Relaxed structures: CdAt3

In CdAt3, one At atom in 24 (site 1 of 4) was replaced by Br, Te or I. All runs used one cell of 32 atoms, in which the atoms and the lattice relaxed.

CdAt3 (C2), relaxed in r2SCAN:
{"group": "C2", "cell": {"a": 13.243, "b": 7.097, "c": 9.464, "beta": 119.14}, "sites": [["At", "2a", 0, 0.7387, 0], ["At", "2b", 0, 0.742, 0.5], ["At", "4c", 0.1151, 0.251, 0.8054], ["At", "4c", 0.2334, 0.2479, 0.3554], ["Cd", "4c", 0.1874, 0.0036, 0.0827]]}

Br substituting for At (site 1 of 4) in CdAt3 (C2), 1 in 24, relaxed in r2SCAN:
32
Lattice="-4.6898 7.0927 8.1701 -4.6898 -7.0927 8.1701 13.0805 0 0.3679" pbc="T T T"
Cd 2.088 0.022 0.751
At 1.358 1.758 2.969
At 7.922 -1.815 3.2
At -2.326 -1.849 4.097
At 4.189 1.711 4.253
At 0.516 -1.785 5.357
At 7.003 1.75 5.552
At -2.147 -5.353 6.623
At -2.279 1.766 6.627
At 4.264 -1.786 6.799
At 4.223 5.331 6.823
Cd -0.152 -3.505 7.61
Cd -0.209 3.568 7.6
Cd 6.324 0.011 7.795
At -4.69 -1.885 8.17
At -4.69 5.244 8.17
Br 1.85 -5.084 8.354
At 1.85 1.669 8.354
Cd -2.624 0.011 8.913
Cd 3.853 -3.505 9.098
Cd 3.91 3.568 9.108
At -0.563 -1.786 9.909
At -0.523 5.331 9.885
At 5.848 -5.353 10.086
At 5.98 1.766 10.081
At -3.302 1.75 11.156
At 3.185 -1.785 11.351
At -0.488 1.711 12.455
At 6.027 -1.849 12.611
At -4.221 -1.815 13.509
At 2.343 1.758 13.739
Cd 1.613 0.022 15.957

Br substituting for At (site 1 of 4) in CdAt3 (C2), 1 in 24, relaxed in PBEsol:
32
Lattice="-4.5348 6.8973 7.8643 -4.5348 -6.8973 7.8643 12.7175 0 0.394" pbc="T T T"
Cd 2.001 0.005 0.722
At 1.25 1.764 2.885
At 7.627 -1.698 3.104
At -2.257 -1.76 3.935
At 4.086 1.692 4.127
At 0.587 -1.687 5.161
At 6.906 1.757 5.376
At -2.12 -5.198 6.293
At -2.212 1.722 6.284
At 4.146 -1.738 6.479
At 4.116 5.185 6.489
Cd -0.16 3.46 7.35
Cd -0.12 -3.427 7.35
Cd 6.193 -0.006 7.559
At -4.535 -1.954 7.864
At -4.535 4.973 7.864
Br 1.824 -5.062 8.061
At 1.824 1.509 8.061
Cd -2.545 -0.006 8.563
Cd 3.768 -3.427 8.772
Cd 3.808 3.46 8.773
At -0.498 -1.738 9.644
At -0.468 5.185 9.634
At 5.768 -5.198 9.829
At 5.859 1.722 9.838
At -3.258 1.757 10.746
At 3.061 -1.687 10.961
At -0.438 1.692 11.996
At 5.905 -1.76 12.188
At -3.979 -1.698 13.019
At 2.398 1.764 13.238
Cd 1.647 0.005 15.4

Te substituting for At (site 1 of 4) in CdAt3 (C2), 1 in 24, spin-polarized, relaxed in r2SCAN:
32
Lattice="-4.5254 7.2105 7.8408 -4.5254 -7.2105 7.8408 13.021 0 0.5862" pbc="T T T"
Cd 2.109 0.013 0.671
At 1.562 1.812 2.915
At 7.9 -1.81 3.284
At -2.261 -1.845 3.925
At 4.464 1.762 4.049
At 0.58 -1.802 5.15
At 7.223 1.782 5.458
At -2.141 -5.341 6.311
At -2.107 1.8 6.345
At 4.37 -1.77 6.667
At 4.407 5.379 6.658
Cd -0.06 3.611 7.341
Cd 0.039 -3.65 7.365
Cd 6.433 0.007 7.658
At -4.525 -1.877 7.841
At -4.525 5.349 7.841
Te 1.985 -5.492 8.134
At 1.985 1.713 8.134
Cd -2.462 0.007 8.61
Cd 3.932 -3.65 8.903
Cd 4.03 3.611 8.927
At -0.4 -1.77 9.6
At -0.437 5.379 9.61
At 6.077 1.8 9.923
At 6.111 -5.341 9.957
At -3.253 1.782 10.81
At 3.39 -1.802 11.118
At -0.493 1.762 12.219
At 6.231 -1.845 12.343
At -3.93 -1.81 12.984
At 2.408 1.812 13.353
Cd 1.861 0.013 15.597

Te substituting for At (site 1 of 4) in CdAt3 (C2), 1 in 24, spin-polarized, relaxed in PBEsol:
32
Lattice="-4.2827 7.0449 7.48 -4.2827 -7.0449 7.48 12.5455 0 0.6879" pbc="T T T"
Cd 2.026 -0.013 0.633
At 1.467 1.833 2.806
At 7.553 -1.694 3.235
At -2.141 -1.761 3.742
At 4.385 1.755 3.869
At 0.689 -1.702 4.944
At 7.119 1.801 5.29
At -2.045 -5.194 5.94
At -1.972 1.755 5.967
At 4.294 5.247 6.327
At 4.243 -1.726 6.352
Cd 0.157 -3.612 7.074
Cd 0.04 3.516 7.052
Cd 6.284 -0.008 7.416
At -4.283 -1.941 7.48
At -4.283 5.1 7.48
Te 1.99 -5.513 7.824
At 1.99 1.555 7.824
Cd -2.304 -0.008 8.232
Cd 3.823 -3.612 8.573
Cd 3.94 3.516 8.596
At -0.263 -1.726 9.296
At -0.314 5.247 9.321
At 6.025 -5.194 9.708
At 5.952 1.755 9.681
At -3.139 1.801 10.358
At 3.291 -1.702 10.704
At -0.405 1.755 11.779
At 6.121 -1.761 11.906
At -3.573 -1.694 12.413
At 2.513 1.833 12.842
Cd 1.954 -0.013 15.015

I substituting for At (site 1 of 4) in CdAt3 (C2), 1 in 24, relaxed in r2SCAN:
32
Lattice="-4.7672 7.0945 8.164 -4.7672 -7.0945 8.164 13.1964 0 0.3084" pbc="T T T"
Cd 2.085 0.023 0.738
At 1.38 1.76 2.972
At 7.981 -1.791 3.128
At -2.383 -1.83 4.082
At 4.217 1.717 4.235
At 0.457 -1.791 5.344
At 7.05 1.756 5.501
At -2.293 -5.325 6.614
At -2.321 1.776 6.612
At 4.277 -1.774 6.763
At 4.268 5.327 6.763
Cd -0.239 -3.518 7.586
Cd -0.246 3.572 7.587
Cd 6.353 0.02 7.741
At -4.767 -1.869 8.164
At -4.767 5.238 8.164
I 1.831 -5.3 8.318
At 1.831 1.682 8.318
Cd -2.691 0.02 8.896
Cd 3.908 3.572 9.049
Cd 3.901 -3.518 9.051
At -0.615 -1.774 9.874
At -0.606 5.327 9.873
At 5.955 -5.325 10.023
At 5.982 1.776 10.025
At -3.388 1.756 11.136
At 3.205 -1.791 11.292
At -7.151 -1.83 12.246
At -0.555 1.717 12.401
At -4.319 -1.791 13.509
At 2.282 1.76 13.664
Cd 1.577 0.023 15.898

I substituting for At (site 1 of 4) in CdAt3 (C2), 1 in 24, relaxed in PBEsol:
32
Lattice="-4.5846 6.8984 7.8512 -4.5846 -6.8984 7.8512 12.7858 0 0.352" pbc="T T T"
Cd 2.002 0.006 0.705
At 1.268 1.765 2.877
At 7.661 -1.687 3.057
At 4.102 1.699 4.101
At 10.491 -1.751 4.278
At 0.544 -1.685 5.146
At 6.931 1.763 5.328
At -2.22 -5.176 6.27
At -2.243 1.732 6.269
At 4.148 -1.722 6.445
At 4.137 5.184 6.444
Cd -0.181 -3.435 7.326
Cd -0.185 3.46 7.329
Cd 6.205 0.006 7.506
At -4.585 -1.935 7.851
At -4.585 4.973 7.851
I 1.808 -5.27 8.027
At 1.808 1.517 8.027
Cd -2.589 0.006 8.548
Cd 3.798 -3.435 8.729
Cd 3.801 3.46 8.726
At -0.531 -1.722 9.61
At -0.521 5.184 9.61
At 5.836 -5.176 9.784
At 5.86 1.732 9.785
At -3.315 1.763 10.727
At 3.072 -1.685 10.908
At -6.875 -1.751 11.776
At -0.486 1.699 11.953
At -4.044 -1.687 12.997
At 2.348 1.765 13.177
Cd 1.615 0.006 15.35
